Relaxed crystal structures

Ca16YCu31O64 (P1), relaxed in r2SCAN+U:
{"group": "P1", "cell": {"a": 11.46, "b": 11.428, "c": 9.436, "alpha": 90.07, "beta": 90.37, "gamma": 89.08}, "sites": [["Ca", "1a", 0.997, 0.997, 0.999], ["Y", "1a", 0.2537, 0.1257, 0.8738], ["Cu", "1a", 0.4983, -0.0018, 0.0004], ["Cu", "1a", -0.0026, 0.4968, -0.0002], ["Cu", "1a", 0.4972, 0.4982, -0.0005], ["Cu", "1a", 0.0026, 0.2501, 0.0012], ["Cu", "1a", 0.9927, 0.7445, 0.9985], ["Cu", "1a", 0.5019, 0.2496, 0.9978], ["Cu", "1a", 0.4908, 0.7461, 0.0001], ["Cu", "1a", 0.2515, 0.0011, 0.4965], ["Cu", "1a", 0.7444, 0.9966, 0.5027], ["Cu", "1a", 0.2478, 0.4998, 0.4994], ["Cu", "1a", 0.7478, 0.4958, 0.5004], ["Cu", "1a", 0.2525, 0.2511, 0.499], ["Cu", "1a", 0.7441, 0.7436, 0.4996], ["Cu", "1a", 0.2434, 0.7481, 0.5014], ["Cu", "1a", 0.7515, 0.2489, 0.4978], ["Cu", "1a", 0.1346, 0.1309, 0.2499], ["Cu", "1a", 0.8617, 0.8643, 0.7476], ["Cu", "1a", 0.3755, 0.1247, 0.2473], ["Cu", "1a", 0.6193, 0.8712, 0.7519], ["Cu", "1a", 0.623, 0.1232, 0.25], ["Cu", "1a", 0.3713, 0.8758, 0.7491], ["Cu", "1a", 0.872, 0.1166, 0.2582], ["Cu", "1a", 0.1244, 0.8793, 0.7412], ["Cu", "1a", 0.1208, 0.6247, 0.249], ["Cu", "1a", 0.8747, 0.3697, 0.7506], ["Cu", "1a", 0.3697, 0.6245, 0.2503], ["Cu", "1a", 0.6248, 0.3727, 0.7489], ["Cu", "1a", 0.6203, 0.6206, 0.2501], ["Cu", "1a", 0.3747, 0.3762, 0.7481], ["Cu", "1a", 0.8711, 0.6181, 0.2505], ["Cu", "1a", 0.126, 0.3746, 0.7495], ["Ca", "1a", 0.0021, 0.1232, 0.6207], ["Ca", "1a", 0.991, 0.8705, 0.3779], ["Ca", "1a", 0.5026, 0.1251, 0.6209], ["Ca", "1a", 0.4964, 0.8718, 0.3763], ["Ca", "1a", 0.9952, 0.6215, 0.6244], ["Ca", "1a", -0.001, 0.3725, 0.3754], ["Ca", "1a", 0.4959, 0.6239, 0.6256], ["Ca", "1a", 0.5001, 0.375, 0.3731], ["Ca", "1a", 0.742, 0.8697, 0.1264], ["Ca", "1a", 0.7456, 0.1175, 0.8727], ["Ca", "1a", 0.2494, 0.8762, 0.1274], ["Ca", "1a", 0.2432, 0.6268, 0.8748], ["Ca", "1a", 0.7509, 0.369, 0.1245], ["Ca", "1a", 0.7453, 0.6207, 0.8762], ["Ca", "1a", 0.2495, 0.3776, 0.1249], ["O", "1a", 0.0955, 0.027, 0.8026], ["O", "1a", 0.9079, 0.9717, 0.1984], ["O", "1a", 0.5661, 0.0111, 0.8253], ["O", "1a", 0.4288, 0.9852, 0.1744], ["O", "1a", 0.0679, 0.5104, 0.8255], ["O", "1a", 0.9283, 0.4817, 0.174], ["O", "1a", 0.5676, 0.5096, 0.8253], ["O", "1a", 0.4262, 0.4871, 0.1737], ["O", "1a", 0.1792, 0.9887, 0.324], ["O", "1a", 0.8188, 0.0073, 0.6742], ["O", "1a", 0.6703, 0.9843, 0.3294], ["O", "1a", 0.3243, 0.0168, 0.6718], ["O", "1a", 0.1764, 0.4866, 0.3249], ["O", "1a", 0.8183, 0.5078, 0.6758], ["O", "1a", 0.6776, 0.4832, 0.3251], ["O", "1a", 0.3186, 0.5138, 0.6741], ["O", "1a", 0.8734, 0.1769, 0.0728], ["O", "1a", 0.1218, 0.8195, 0.9263], ["O", "1a", 0.3656, 0.1968, 0.0716], ["O", "1a", 0.6264, 0.7978, 0.9258], ["O", "1a", 0.8582, 0.6885, 0.076], ["O", "1a", 0.1406, 0.3009, 0.9229], ["O", "1a", 0.3535, 0.6955, 0.0761], ["O", "1a", 0.639, 0.3003, 0.9224], ["O", "1a", 0.3893, 0.3057, 0.5733], ["O", "1a", 0.6062, 0.6915, 0.4248], ["O", "1a", 0.8885, 0.301, 0.5755], ["O", "1a", 0.1076, 0.6933, 0.4241], ["O", "1a", 0.3808, 0.8036, 0.5757], ["O", "1a", 0.6133, 0.1967, 0.4228], ["O", "1a", 0.8824, 0.7962, 0.5724], ["O", "1a", 0.1144, 0.1971, 0.4263], ["O", "1a", 0.3214, 0.2632, 0.3234], ["O", "1a", 0.6739, 0.733, 0.6754], ["O", "1a", 0.823, 0.2616, 0.3236], ["O", "1a", 0.1709, 0.7345, 0.6754], ["O", "1a", 0.315, 0.7619, 0.3278], ["O", "1a", 0.6804, 0.2353, 0.6722], ["O", "1a", 0.8127, 0.754, 0.3252], ["O", "1a", 0.1854, 0.238, 0.6751], ["O", "1a", 0.4271, 0.2359, 0.8237], ["O", "1a", 0.5624, 0.7576, 0.1749], ["O", "1a", 0.9311, 0.2316, 0.8268], ["O", "1a", 0.0657, 0.7629, 0.1722], ["O", "1a", 0.4191, 0.7357, 0.8256], ["O", "1a", 0.5723, 0.2625, 0.1724], ["O", "1a", 0.9216, 0.7278, 0.8249], ["O", "1a", 0.074, 0.2671, 0.1747], ["O", "1a", 0.1119, 0.445, 0.5753], ["O", "1a", 0.8848, 0.5476, 0.4251], ["O", "1a", 0.6103, 0.4449, 0.5754], ["O", "1a", 0.3843, 0.5527, 0.4241], ["O", "1a", 0.1164, 0.9399, 0.563], ["O", "1a", 0.8801, 0.056, 0.436], ["O", "1a", 0.6082, 0.9423, 0.5775], ["O", "1a", 0.3877, 0.0552, 0.422], ["O", "1a", 0.1653, 0.0681, 0.0777], ["O", "1a", 0.832, 0.9292, 0.9164], ["O", "1a", 0.6346, 0.0519, 0.0758], ["O", "1a", 0.359, 0.949, 0.9232], ["O", "1a", 0.1334, 0.5545, 0.0737], ["O", "1a", 0.8615, 0.4395, 0.9257], ["O", "1a", 0.6349, 0.5487, 0.0761], ["O", "1a", 0.3596, 0.4466, 0.9229]]}
